Relaxed structures from a DFT study of Mn substituting for Sc at the Σ5 (310)[001] symmetric tilt grain boundary in L12 Al3Sc

They can include metastable forms and reference structures, such as a clean host or a free molecule. Learned potentials proposed many of the starting structures, and made any amorphous part.

A periodic cell (Al132MnSc43, net moment 1.5 μB), relaxed in r2SCAN with the first 24 atoms held:
176
Lattice="8.1732 0 0 4.0866 12.923 0 0 0 29.1493" pbc="T T T"
Al 3.065 8.679 0.652
Al 7.152 8.679 0.652
Al 3.065 2.18 0.864
Al 7.152 2.18 0.864
Al 1.022 0.281 1.239
Al 5.108 0.281 1.239
Al 5.108 6.674 1.205
Al 9.195 6.674 1.205
Al 3.065 4.714 1.862
Al 7.152 4.714 1.862
Sc 7.152 11.267 1.947
Sc 11.238 11.267 1.947
Al 3.065 8.885 27.265
Al 7.152 8.885 27.265
Al 3.065 2.257 27.366
Al 7.152 2.257 27.366
Sc 5.108 10.694 28.375
Sc 9.195 10.694 28.375
Al 7.152 12.734 28.604
Al 11.238 12.734 28.604
Sc 5.108 3.984 28.725
Sc 9.195 3.984 28.725
Al 3.065 6.12 28.768
Al 7.152 6.12 28.768
Al 5.108 9.31 2.437
Al 9.194 9.309 2.437
Al 1.022 2.918 2.503
Al 5.108 2.919 2.502
Sc 3.065 7.357 3.227
Sc 7.152 7.354 3.223
Al 3.066 0.912 3.259
Al 7.153 0.916 3.255
Al 5.11 5.428 3.857
Al 9.194 5.428 3.857
Al 5.11 11.898 3.856
Al 9.192 11.896 3.856
Sc 3.066 3.518 4.532
Sc 7.153 3.512 4.531
Al 7.151 9.938 4.497
Al 11.238 9.942 4.5
Al 1.025 1.555 5.148
Al 5.105 1.555 5.148
Al 5.11 8.008 5.165
Al 9.193 8.009 5.165
Al 3.065 6.075 5.831
Al 7.15 6.076 5.826
Sc 7.15 12.518 5.811
Sc 11.238 12.533 5.782
Al 5.107 4.147 6.469
Al 9.196 4.147 6.47
Al 5.098 10.577 6.456
Al 9.204 10.577 6.457
Al 3.064 2.192 7.096
Al 7.151 2.197 7.09
Sc 3.064 8.639 7.125
Sc 7.15 8.642 7.126
Al 1.02 0.247 7.722
Al 5.108 0.247 7.722
Al 5.102 6.718 7.767
Al 9.199 6.718 7.768
Sc 3.063 4.762 8.431
Sc 7.149 4.782 8.432
Al 7.149 11.213 8.386
Al 11.235 11.199 8.437
Al 1.024 2.827 9.054
Al 5.102 2.827 9.054
Al 5.039 9.283 9.134
Al 9.26 9.284 9.134
Sc 3.062 0.879 9.642
Sc 7.149 0.9 9.612
Al 7.149 7.34 9.772
Al 3.063 7.406 9.832
Al 5.097 11.862 10.26
Al 9.2 11.864 10.261
Al 5.097 5.431 10.373
Al 9.201 5.431 10.372
Sc 7.149 9.929 10.937
Al 3.062 3.389 11.012
Al 7.147 3.39 11.004
Al 1.032 1.455 11.632
Al 5.093 1.455 11.633
Al 5.095 7.977 11.725
Al 9.202 7.978 11.725
Al 11.235 12.529 12.047
Sc 3.063 5.922 12.401
Sc 7.148 5.911 12.372
Al 7.15 12.387 12.356
Al 5.101 3.954 12.684
Al 9.194 3.956 12.684
Al 4.951 10.568 12.661
Al 9.348 10.567 12.66
Sc 3.062 2.096 13.776
Sc 7.148 2.196 13.829
Al 0.933 0.104 14.062
Al 5.194 0.103 14.062
Sc 3.064 8.747 14.115
Sc 7.149 8.854 14.062
Mn 11.237 11.332 14.116
Al 5.125 6.735 14.168
Al 9.175 6.734 14.168
Al 5.117 4.239 15.214
Al 9.191 4.237 15.214
Al 5.108 10.653 15.367
Al 9.19 10.652 15.364
Al 3.065 6.223 15.768
Al 7.151 6.244 15.78
Al 7.152 12.648 15.791
Al 11.238 12.807 16.01
Al 5.122 8.167 16.398
Al 9.18 8.167 16.398
Sc 1.069 1.727 16.545
Sc 5.061 1.728 16.544
Al 7.152 3.627 17.014
Al 3.066 3.653 17.03
Al 7.15 10.013 17.011
Al 11.236 10.048 16.972
Sc 5.113 5.572 17.79
Sc 9.191 5.572 17.789
Al 5.125 12.048 17.786
Al 9.176 12.048 17.784
Al 3.065 1.033 18.439
Al 3.064 7.507 18.386
Al 7.152 7.512 18.401
Al 7.152 1.084 18.454
Sc 5.094 9.436 19.049
Sc 9.206 9.436 19.049
Al 1.021 2.999 19.082
Al 5.112 2.999 19.082
Al 3.065 4.941 19.729
Al 7.151 4.93 19.728
Al 7.15 11.374 19.7
Al 11.237 11.392 19.691
Sc 1.025 0.396 20.366
Sc 5.106 0.396 20.366
Al 5.105 6.869 20.373
Al 9.199 6.869 20.373
Al 3.065 2.344 21.02
Al 7.151 2.345 21.028
Al 3.065 8.796 21.013
Al 7.152 8.796 21.011
Sc 5.108 4.288 21.687
Sc 9.197 4.288 21.687
Al 5.107 10.729 21.659
Al 9.196 10.729 21.659
Al 3.065 6.224 22.309
Al 7.152 6.225 22.307
Al 7.152 12.66 22.301
Al 11.239 12.662 22.298
Al 1.023 1.69 22.946
Al 5.107 1.69 22.947
Sc 5.109 8.155 22.983
Sc 9.196 8.154 22.983
Al 3.066 3.643 23.621
Al 7.152 3.643 23.62
Al 7.152 10.089 23.625
Al 11.239 10.088 23.627
Sc 5.109 12.037 24.241
Sc 9.195 12.037 24.241
Al 5.108 5.578 24.314
Al 9.195 5.577 24.314
Al 3.066 1.031 24.876
Al 7.152 1.032 24.874
Al 3.067 7.471 24.932
Al 7.153 7.472 24.931
Sc 1.022 2.974 25.487
Sc 5.109 2.974 25.487
Al 5.109 9.491 25.584
Al 9.194 9.491 25.584
Al 7.151 11.405 26.223
Al 11.238 11.406 26.222
Al 3.065 4.868 26.338
Al 7.152 4.867 26.339
Al 1.021 0.447 26.894
Al 5.108 0.448 26.894
Sc 5.108 6.904 26.939
Sc 9.195 6.904 26.939

A periodic cell (Al132MnSc43, net moment 3.5 μB), relaxed in r2SCAN with the first 24 atoms held:
176
Lattice="8.1732 0 0 4.0866 12.923 0 0 0 29.1493" pbc="T T T"
Al 3.065 8.679 0.652
Al 7.152 8.679 0.652
Al 3.065 2.18 0.864
Al 7.152 2.18 0.864
Al 1.022 0.281 1.239
Al 5.108 0.281 1.239
Al 5.108 6.674 1.205
Al 9.195 6.674 1.205
Al 3.065 4.714 1.862
Al 7.152 4.714 1.862
Sc 7.152 11.267 1.947
Sc 11.238 11.267 1.947
Al 3.065 8.885 27.265
Al 7.152 8.885 27.265
Al 3.065 2.257 27.366
Al 7.152 2.257 27.366
Sc 5.108 10.694 28.375
Sc 9.195 10.694 28.375
Al 7.152 12.734 28.604
Al 11.238 12.734 28.604
Sc 5.108 3.984 28.725
Sc 9.195 3.984 28.725
Al 3.065 6.12 28.768
Al 7.152 6.12 28.768
Al 5.108 9.314 2.435
Al 9.195 9.314 2.436
Al 1.022 2.921 2.508
Al 5.109 2.921 2.508
Sc 3.065 7.361 3.221
Sc 7.152 7.361 3.221
Al 3.065 0.924 3.261
Al 7.152 0.924 3.261
Al 5.108 5.433 3.857
Al 9.195 5.433 3.857
Al 5.107 11.913 3.856
Al 9.194 11.912 3.857
Sc 3.066 3.523 4.545
Sc 7.152 3.523 4.545
Al 7.151 9.955 4.496
Al 11.237 9.955 4.495
Al 1.022 1.57 5.163
Al 5.108 1.57 5.164
Al 5.108 8.021 5.154
Al 9.194 8.021 5.155
Al 3.064 6.088 5.823
Al 7.15 6.088 5.822
Sc 7.15 12.551 5.801
Sc 11.237 12.551 5.801
Al 5.107 10.606 6.447
Al 9.194 10.606 6.447
Al 5.108 4.157 6.481
Al 9.194 4.156 6.481
Al 3.064 2.209 7.124
Al 7.15 2.209 7.124
Sc 3.063 8.666 7.117
Sc 7.15 8.666 7.117
Al 1.02 0.278 7.752
Al 5.106 0.277 7.751
Al 5.107 6.729 7.752
Al 9.193 6.729 7.753
Sc 3.062 4.791 8.435
Sc 7.149 4.791 8.435
Al 7.149 11.255 8.387
Al 11.237 11.255 8.386
Al 1.019 2.851 9.083
Al 5.106 2.85 9.085
Al 5.106 9.302 9.058
Al 9.193 9.302 9.059
Sc 3.061 0.901 9.7
Sc 7.152 0.901 9.7
Al 3.064 7.371 9.747
Al 7.149 7.371 9.748
Al 5.106 11.91 10.33
Al 9.193 11.91 10.325
Al 5.105 5.47 10.369
Al 9.192 5.471 10.37
Sc 7.151 9.969 10.933
Sc 11.234 9.969 10.932
Al 3.057 3.445 11.036
Al 7.155 3.445 11.036
Al 1.02 1.53 11.692
Al 5.107 1.522 11.683
Al 5.106 8.067 11.774
Al 9.193 8.067 11.774
Sc 3.067 6.033 12.355
Sc 7.146 6.032 12.356
Al 7.145 12.491 12.356
Al 11.241 12.491 12.355
Al 5.106 4.046 12.707
Al 9.193 4.059 12.725
Al 5.106 10.661 12.807
Al 9.193 10.68 12.821
Sc 3.057 2.239 13.837
Sc 7.156 2.239 13.838
Al 1.02 0.222 14.112
Al 5.107 0.194 14.076
Sc 3.059 8.896 14.145
Sc 7.155 8.898 14.146
Al 5.107 6.753 14.209
Al 9.194 6.754 14.186
Al 5.109 4.2 15.249
Al 9.196 4.141 15.263
Al 5.105 10.725 15.427
Al 9.194 10.717 15.455
Al 3.053 6.207 15.784
Al 7.164 6.207 15.784
Al 7.106 12.711 15.855
Al 11.286 12.713 15.857
Al 5.109 8.195 16.434
Al 9.195 8.178 16.426
Sc 5.109 1.658 16.534
Mn 1.025 1.677 16.567
Al 3.029 3.549 16.997
Al 7.189 3.548 16.996
Al 7.143 10.012 17.056
Al 11.244 10.011 17.056
Sc 5.108 5.542 17.79
Sc 9.195 5.56 17.793
Al 9.196 12.017 17.805
Al 5.109 12.053 17.785
Al 3.027 1.025 18.388
Al 7.192 1.026 18.388
Al 3.066 7.486 18.409
Al 7.152 7.486 18.409
Al 1.022 2.949 19.02
Al 5.11 2.96 19.055
Sc 5.108 9.402 19.096
Sc 9.195 9.419 19.083
Al 3.059 4.894 19.709
Al 7.157 4.894 19.709
Al 7.145 11.361 19.701
Al 11.245 11.362 19.701
Sc 5.109 0.373 20.347
Sc 1.024 0.367 20.371
Al 5.109 6.835 20.378
Al 9.196 6.838 20.377
Al 3.059 2.318 20.995
Al 7.158 2.318 20.995
Al 3.064 8.77 21.03
Al 7.153 8.77 21.03
Sc 5.108 4.255 21.657
Sc 9.196 4.261 21.673
Al 5.109 10.713 21.67
Al 9.195 10.713 21.669
Al 3.066 6.198 22.307
Al 7.151 6.197 22.306
Al 7.154 12.649 22.297
Al 11.238 12.649 22.297
Al 1.022 1.677 22.937
Al 5.109 1.674 22.934
Sc 5.109 8.136 22.987
Sc 9.196 8.132 22.988
Al 3.067 3.625 23.609
Al 7.152 3.625 23.608
Al 7.154 10.073 23.632
Al 11.239 10.073 23.632
Sc 5.109 12.027 24.239
Sc 9.196 12.027 24.238
Al 5.108 5.56 24.307
Al 9.195 5.561 24.31
Al 3.067 1.022 24.871
Al 7.152 1.022 24.871
Al 3.067 7.456 24.932
Al 7.153 7.456 24.932
Sc 1.022 2.963 25.479
Sc 5.109 2.963 25.482
Al 5.108 9.482 25.584
Al 9.195 9.482 25.585
Al 7.151 11.4 26.221
Al 11.238 11.4 26.221
Al 3.065 4.859 26.336
Al 7.152 4.859 26.336
Al 1.022 0.443 26.891
Al 5.109 0.443 26.892
Sc 5.108 6.897 26.937
Sc 9.195 6.897 26.936

A periodic cell (Al132MnSc43, net moment 3.5 μB), relaxed in r2SCAN with the first 24 atoms held:
176
Lattice="8.1732 0 0 4.0866 12.923 0 0 0 29.1493" pbc="T T T"
Al 3.065 8.679 0.652
Al 7.152 8.679 0.652
Al 3.065 2.18 0.864
Al 7.152 2.18 0.864
Al 1.022 0.281 1.239
Al 5.108 0.281 1.239
Al 5.108 6.674 1.205
Al 9.195 6.674 1.205
Al 3.065 4.714 1.862
Al 7.152 4.714 1.862
Sc 7.152 11.267 1.947
Sc 11.238 11.267 1.947
Al 3.065 8.885 27.265
Al 7.152 8.885 27.265
Al 3.065 2.257 27.366
Al 7.152 2.257 27.366
Sc 5.108 10.694 28.375
Sc 9.195 10.694 28.375
Al 7.152 12.734 28.604
Al 11.238 12.734 28.604
Sc 5.108 3.984 28.725
Sc 9.195 3.984 28.725
Al 3.065 6.12 28.768
Al 7.152 6.12 28.768
Al 5.108 9.317 2.432
Al 9.195 9.317 2.433
Al 1.022 2.923 2.505
Al 5.108 2.924 2.505
Sc 3.065 7.367 3.217
Sc 7.152 7.366 3.214
Al 3.065 0.929 3.257
Al 7.152 0.928 3.256
Al 5.108 5.439 3.852
Al 9.193 5.439 3.851
Al 5.108 11.919 3.852
Al 9.194 11.919 3.852
Sc 3.065 3.529 4.542
Sc 7.152 3.529 4.541
Al 7.151 9.963 4.491
Al 11.237 9.963 4.489
Al 5.109 8.03 5.145
Al 9.193 8.03 5.145
Al 1.021 1.578 5.157
Al 5.109 1.578 5.157
Al 3.064 6.099 5.81
Al 7.15 6.098 5.813
Sc 7.15 12.563 5.793
Sc 11.237 12.56 5.791
Al 5.109 10.619 6.44
Al 9.193 10.619 6.439
Al 5.11 4.166 6.47
Al 9.192 4.167 6.47
Al 3.064 2.221 7.117
Al 7.15 2.221 7.119
Sc 3.063 8.681 7.098
Sc 7.15 8.676 7.114
Al 1.018 0.293 7.745
Al 5.108 0.293 7.744
Al 5.107 6.742 7.738
Al 9.192 6.742 7.739
Sc 3.062 4.804 8.4
Sc 7.149 4.802 8.425
Al 7.149 11.269 8.376
Al 11.236 11.276 8.373
Al 5.104 9.316 9.04
Al 9.194 9.316 9.04
Al 1.02 2.876 9.082
Al 5.105 2.876 9.082
Sc 3.062 0.922 9.687
Sc 7.149 0.94 9.704
Al 3.062 7.385 9.719
Al 7.15 7.376 9.733
Al 5.108 11.928 10.315
Al 9.19 11.928 10.315
Al 5.087 5.499 10.36
Al 9.209 5.498 10.36
Sc 7.149 9.966 10.91
Sc 11.236 9.988 10.897
Al 3.062 3.512 11.024
Al 7.148 3.492 11.059
Al 1.033 1.582 11.677
Al 5.093 1.583 11.677
Al 5.066 8.054 11.752
Al 9.232 8.054 11.752
Mn 3.062 6.138 12.107
Sc 7.149 6.062 12.346
Al 7.149 12.498 12.322
Al 11.236 12.495 12.328
Al 5.015 4.168 12.724
Al 9.281 4.166 12.724
Al 5.105 10.665 12.79
Al 9.193 10.665 12.79
Sc 3.062 2.217 13.831
Sc 7.149 2.248 13.808
Al 1.017 0.185 14.036
Al 5.108 0.186 14.036
Al 4.985 6.68 14.095
Al 9.315 6.679 14.095
Sc 7.149 8.833 14.112
Sc 3.063 8.892 14.119
Al 5.11 4.189 15.277
Al 9.195 4.188 15.277
Al 5.108 10.691 15.428
Al 9.188 10.692 15.428
Al 7.151 6.236 15.723
Al 7.151 12.622 15.816
Al 11.238 12.619 15.819
Al 3.065 6.231 15.859
Al 5.117 8.144 16.385
Al 9.187 8.144 16.385
Sc 1.019 1.625 16.538
Sc 5.111 1.625 16.538
Al 3.065 3.572 17.036
Al 7.152 3.592 16.999
Al 7.149 9.966 17.057
Al 11.236 9.957 17.054
Sc 5.113 5.537 17.807
Sc 9.19 5.537 17.807
Al 5.108 11.969 17.819
Al 9.195 11.97 17.819
Al 3.066 0.984 18.432
Al 7.152 0.988 18.43
Al 3.065 7.465 18.425
Al 7.152 7.461 18.413
Al 1.024 2.945 19.076
Al 5.108 2.945 19.076
Sc 5.109 9.379 19.094
Sc 9.192 9.379 19.094
Al 3.065 4.885 19.731
Al 7.151 4.886 19.728
Al 7.15 11.33 19.721
Al 11.237 11.328 19.721
Sc 1.022 0.351 20.36
Sc 5.11 0.351 20.36
Al 5.109 6.823 20.388
Al 9.195 6.823 20.388
Al 3.065 2.301 21.015
Al 7.151 2.303 21.015
Al 3.065 8.756 21.038
Al 7.152 8.751 21.035
Sc 5.109 4.249 21.685
Sc 9.195 4.249 21.685
Al 5.11 10.696 21.677
Al 9.194 10.696 21.677
Al 3.065 6.186 22.319
Al 7.152 6.187 22.321
Al 7.152 12.635 22.305
Al 11.239 12.633 22.305
Al 1.022 1.661 22.944
Al 5.109 1.661 22.944
Sc 5.109 8.123 22.994
Sc 9.196 8.123 22.994
Al 3.066 3.615 23.618
Al 7.152 3.615 23.618
Al 7.153 10.063 23.639
Al 11.239 10.063 23.639
Sc 5.109 12.016 24.246
Sc 9.196 12.016 24.246
Al 5.109 5.553 24.318
Al 9.195 5.553 24.318
Al 3.066 1.013 24.878
Al 7.153 1.012 24.878
Al 3.067 7.449 24.938
Al 7.153 7.449 24.939
Sc 1.022 2.956 25.484
Sc 5.109 2.956 25.484
Al 5.108 9.476 25.588
Al 9.195 9.476 25.588
Al 7.151 11.396 26.225
Al 11.238 11.396 26.224
Al 3.065 4.854 26.341
Al 7.152 4.854 26.341
Al 1.022 0.44 26.895
Al 5.108 0.44 26.895
Sc 5.107 6.894 26.941
Sc 9.195 6.894 26.941

A periodic cell (Al132MnSc43, net moment 3.6 μB), relaxed in r2SCAN with the first 24 atoms held:
176
Lattice="8.1732 0 0 4.0866 12.923 0 0 0 29.1493" pbc="T T T"
Al 3.065 8.679 0.652
Al 7.152 8.679 0.652
Al 3.065 2.18 0.864
Al 7.152 2.18 0.864
Al 1.022 0.281 1.239
Al 5.108 0.281 1.239
Al 5.108 6.674 1.205
Al 9.195 6.674 1.205
Al 3.065 4.714 1.862
Al 7.152 4.714 1.862
Sc 7.152 11.267 1.947
Sc 11.238 11.267 1.947
Al 3.065 8.885 27.265
Al 7.152 8.885 27.265
Al 3.065 2.257 27.366
Al 7.152 2.257 27.366
Sc 5.108 10.694 28.375
Sc 9.195 10.694 28.375
Al 7.152 12.734 28.604
Al 11.238 12.734 28.604
Sc 5.108 3.984 28.725
Sc 9.195 3.984 28.725
Al 3.065 6.12 28.768
Al 7.152 6.12 28.768
Al 5.108 9.313 2.434
Al 9.195 9.313 2.436
Al 1.022 2.921 2.507
Al 5.109 2.92 2.506
Sc 3.065 7.36 3.22
Sc 7.152 7.36 3.22
Al 3.066 0.923 3.259
Al 7.152 0.923 3.259
Al 5.108 5.432 3.856
Al 9.194 5.432 3.856
Al 5.107 11.911 3.855
Al 9.194 11.911 3.855
Sc 3.065 3.521 4.543
Sc 7.152 3.521 4.543
Al 7.151 9.952 4.494
Al 11.236 9.953 4.495
Al 1.022 1.569 5.16
Al 5.108 1.568 5.16
Al 5.108 8.018 5.154
Al 9.194 8.018 5.154
Al 3.064 6.085 5.822
Al 7.151 6.085 5.822
Sc 7.15 12.548 5.796
Sc 11.237 12.548 5.796
Al 5.107 10.602 6.444
Al 9.194 10.602 6.444
Al 5.107 4.155 6.478
Al 9.194 4.154 6.479
Al 3.064 2.208 7.119
Al 7.151 2.208 7.119
Sc 3.063 8.661 7.117
Sc 7.15 8.661 7.117
Al 1.02 0.273 7.744
Al 5.106 0.273 7.744
Al 5.106 6.725 7.754
Al 9.193 6.724 7.754
Sc 3.063 4.788 8.433
Sc 7.148 4.789 8.433
Al 7.149 11.25 8.38
Al 11.237 11.25 8.38
Al 1.019 2.85 9.079
Al 5.106 2.85 9.079
Al 5.106 9.297 9.055
Al 9.192 9.3 9.052
Sc 3.063 0.898 9.688
Sc 7.149 0.898 9.688
Al 3.063 7.363 9.754
Al 7.149 7.363 9.754
Al 5.105 11.903 10.317
Al 9.192 11.903 10.318
Al 5.105 5.464 10.377
Al 9.191 5.464 10.374
Sc 7.149 9.961 10.924
Sc 11.235 9.961 10.924
Al 3.06 3.442 11.034
Al 7.151 3.442 11.034
Al 1.02 1.524 11.669
Al 5.106 1.526 11.671
Al 5.106 8.063 11.78
Al 9.192 8.066 11.778
Al 7.149 12.481 12.336
Al 11.235 12.481 12.336
Sc 3.063 6.027 12.372
Sc 7.149 6.027 12.373
Al 5.106 4.046 12.718
Al 9.192 4.045 12.716
Al 5.106 10.662 12.814
Al 9.192 10.665 12.806
Sc 3.055 2.238 13.825
Sc 7.156 2.237 13.824
Al 1.019 0.185 14.044
Al 5.105 0.188 14.051
Al 5.108 6.79 14.208
Al 9.195 6.808 14.175
Sc 3.057 8.916 14.178
Sc 7.157 8.917 14.178
Al 5.109 4.26 15.259
Al 9.196 4.288 15.285
Al 5.104 10.733 15.465
Al 9.192 10.726 15.452
Al 3.028 6.243 15.814
Al 7.189 6.243 15.814
Al 7.154 12.655 15.831
Al 11.234 12.656 15.83
Al 5.11 8.197 16.447
Sc 1.021 1.659 16.517
Sc 5.108 1.678 16.533
Al 9.195 8.152 16.462
Al 3.036 3.647 17.038
Al 7.181 3.648 17.038
Al 7.158 9.988 17.079
Al 11.228 9.986 17.08
Mn 9.195 5.53 17.826
Sc 5.108 5.573 17.798
Al 5.109 12.009 17.829
Al 9.194 12.014 17.827
Al 3.061 1.03 18.425
Al 7.156 1.03 18.425
Al 3.013 7.447 18.4
Al 7.203 7.448 18.401
Al 1.023 3.021 19.044
Al 5.11 2.992 19.065
Sc 5.107 9.392 19.1
Sc 9.194 9.419 19.112
Al 3.029 4.916 19.689
Al 7.187 4.917 19.688
Al 7.15 11.358 19.721
Al 11.239 11.358 19.721
Al 9.195 6.814 20.342
Sc 1.023 0.381 20.359
Sc 5.11 0.394 20.355
Al 5.108 6.829 20.371
Al 3.06 2.335 21.001
Al 7.157 2.335 21.001
Al 3.057 8.762 21.029
Al 7.159 8.763 21.029
Sc 5.109 4.268 21.676
Sc 9.195 4.261 21.7
Al 5.109 10.714 21.675
Al 9.195 10.716 21.678
Al 3.06 6.2 22.302
Al 7.158 6.2 22.302
Al 7.153 12.653 22.302
Al 11.239 12.653 22.302
Al 1.022 1.677 22.94
Al 5.109 1.679 22.94
Sc 5.109 8.128 22.97
Sc 9.195 8.135 22.99
Al 3.067 3.629 23.615
Al 7.151 3.63 23.615
Al 7.151 10.074 23.632
Al 11.241 10.074 23.633
Sc 5.109 12.031 24.244
Sc 9.196 12.026 24.244
Al 5.108 5.565 24.313
Al 9.195 5.565 24.312
Al 3.067 1.023 24.874
Al 7.152 1.023 24.874
Al 3.069 7.458 24.933
Al 7.151 7.458 24.932
Sc 1.022 2.966 25.482
Sc 5.108 2.965 25.481
Al 5.108 9.481 25.583
Al 9.195 9.483 25.586
Al 7.151 11.4 26.223
Al 11.238 11.4 26.222
Al 3.067 4.86 26.338
Al 7.151 4.86 26.338
Al 1.022 0.444 26.893
Al 5.108 0.444 26.894
Sc 5.108 6.898 26.944
Sc 9.195 6.897 26.935

A periodic cell (Al132MnSc43, net moment 2.8 μB), relaxed in r2SCAN with the first 24 atoms held:
176
Lattice="8.1732 0 0 4.0866 12.923 0 0 0 29.1493" pbc="T T T"
Al 3.065 8.679 0.652
Al 7.152 8.679 0.652
Al 3.065 2.18 0.864
Al 7.152 2.18 0.864
Al 1.022 0.281 1.239
Al 5.108 0.281 1.239
Al 5.108 6.674 1.205
Al 9.195 6.674 1.205
Al 3.065 4.714 1.862
Al 7.152 4.714 1.862
Sc 7.152 11.267 1.947
Sc 11.238 11.267 1.947
Al 3.065 8.885 27.265
Al 7.152 8.885 27.265
Al 3.065 2.257 27.366
Al 7.152 2.257 27.366
Sc 5.108 10.694 28.375
Sc 9.195 10.694 28.375
Al 7.152 12.734 28.604
Al 11.238 12.734 28.604
Sc 5.108 3.984 28.725
Sc 9.195 3.984 28.725
Al 3.065 6.12 28.768
Al 7.152 6.12 28.768
Al 5.108 9.305 2.433
Al 9.195 9.304 2.433
Al 1.022 2.911 2.503
Al 5.108 2.911 2.503
Sc 3.065 7.344 3.218
Sc 7.152 7.343 3.218
Al 3.065 0.91 3.256
Al 7.152 0.91 3.256
Al 5.106 5.415 3.855
Al 9.195 5.415 3.855
Al 5.108 11.892 3.851
Al 9.194 11.892 3.851
Sc 3.066 3.499 4.537
Sc 7.152 3.5 4.536
Al 7.15 9.929 4.488
Al 11.237 9.928 4.491
Al 1.023 1.543 5.153
Al 5.107 1.543 5.153
Al 5.106 7.991 5.15
Al 9.195 7.991 5.15
Al 3.064 6.055 5.822
Al 7.15 6.055 5.819
Sc 7.15 12.514 5.789
Sc 11.237 12.518 5.788
Al 5.106 10.563 6.436
Al 9.195 10.563 6.436
Al 5.105 4.122 6.472
Al 9.197 4.121 6.471
Al 3.063 2.171 7.108
Al 7.151 2.172 7.104
Sc 3.063 8.615 7.124
Sc 7.15 8.62 7.106
Al 1.023 0.23 7.729
Al 5.104 0.23 7.729
Al 5.111 6.683 7.756
Al 9.189 6.682 7.756
Sc 3.062 4.746 8.435
Sc 7.149 4.74 8.417
Al 7.149 11.199 8.373
Al 11.236 11.203 8.366
Al 5.108 9.25 9.044
Al 9.191 9.25 9.044
Al 1.019 2.802 9.068
Al 5.106 2.802 9.068
Sc 3.062 0.848 9.663
Sc 7.149 0.85 9.656
Al 3.062 7.31 9.787
Al 7.149 7.302 9.767
Al 5.117 11.849 10.296
Al 9.18 11.849 10.297
Al 5.116 5.406 10.38
Al 9.181 5.405 10.38
Sc 7.149 9.91 10.94
Sc 11.236 9.917 10.926
Al 3.062 3.371 11.013
Al 7.149 3.392 11.014
Al 1.029 1.447 11.662
Al 5.096 1.446 11.664
Al 5.131 7.967 11.702
Al 9.167 7.967 11.701
Al 11.235 12.519 12.179
Sc 3.062 5.932 12.409
Al 7.15 12.416 12.362
Sc 7.15 5.952 12.467
Al 5.096 3.945 12.674
Al 9.201 3.945 12.674
Al 5.1 10.554 12.802
Al 9.198 10.554 12.801
Sc 3.063 2.133 13.815
Sc 7.148 2.218 13.825
Al 0.932 0.098 14.093
Al 5.196 0.096 14.093
Al 5.039 6.917 14.216
Al 9.262 6.919 14.217
Sc 7.149 8.897 14.162
Mn 11.237 11.075 14.199
Al 5.127 4.308 15.182
Al 9.179 4.309 15.182
Al 5.167 10.667 15.479
Al 9.132 10.662 15.475
Al 7.151 6.229 15.731
Al 3.064 6.22 15.774
Al 7.153 12.683 15.832
Al 11.238 12.788 15.998
Sc 1.055 1.75 16.531
Sc 5.073 1.751 16.531
Al 5.211 8.197 16.485
Al 9.091 8.197 16.485
Al 3.065 3.674 17.007
Al 7.151 3.66 17.008
Al 11.236 10.121 17.015
Al 7.151 10.074 17.125
Sc 5.102 5.596 17.785
Sc 9.201 5.597 17.785
Al 5.113 12.096 17.83
Al 9.187 12.096 17.826
Al 3.065 1.07 18.446
Al 7.151 7.526 18.427
Al 3.065 7.556 18.371
Al 7.151 1.113 18.456
Al 1.021 3.028 19.075
Al 5.11 3.029 19.074
Sc 5.094 9.474 19.079
Sc 9.207 9.474 19.079
Al 3.065 4.958 19.721
Al 7.151 4.958 19.721
Al 7.151 11.414 19.735
Al 11.236 11.432 19.701
Sc 1.022 0.434 20.381
Sc 5.108 0.434 20.381
Al 5.104 6.893 20.377
Al 9.2 6.893 20.377
Al 3.064 2.374 21.021
Al 7.151 2.376 21.028
Al 3.065 8.832 21.025
Al 7.151 8.818 21.023
Sc 5.107 4.313 21.682
Sc 9.197 4.313 21.683
Al 5.106 10.76 21.674
Al 9.197 10.76 21.674
Al 3.065 6.245 22.31
Al 7.152 6.246 22.309
Al 7.152 12.691 22.313
Al 11.238 12.69 22.31
Al 1.024 1.716 22.952
Al 5.106 1.716 22.952
Sc 5.107 8.175 22.983
Sc 9.197 8.175 22.984
Al 3.065 3.664 23.622
Al 7.152 3.665 23.62
Al 7.152 10.109 23.632
Al 11.239 10.108 23.636
Sc 5.108 12.057 24.25
Sc 9.196 12.056 24.249
Al 5.109 5.594 24.313
Al 9.194 5.594 24.313
Al 3.066 1.047 24.879
Al 7.152 1.048 24.877
Al 3.066 7.482 24.931
Al 7.153 7.485 24.93
Sc 1.021 2.988 25.49
Sc 5.109 2.988 25.49
Al 5.109 9.501 25.586
Al 9.195 9.502 25.586
Al 7.151 11.412 26.225
Al 11.238 11.413 26.225
Al 3.065 4.875 26.339
Al 7.152 4.876 26.338
Al 1.021 0.456 26.899
Al 5.108 0.456 26.898
Sc 5.108 6.909 26.939
Sc 9.195 6.909 26.939
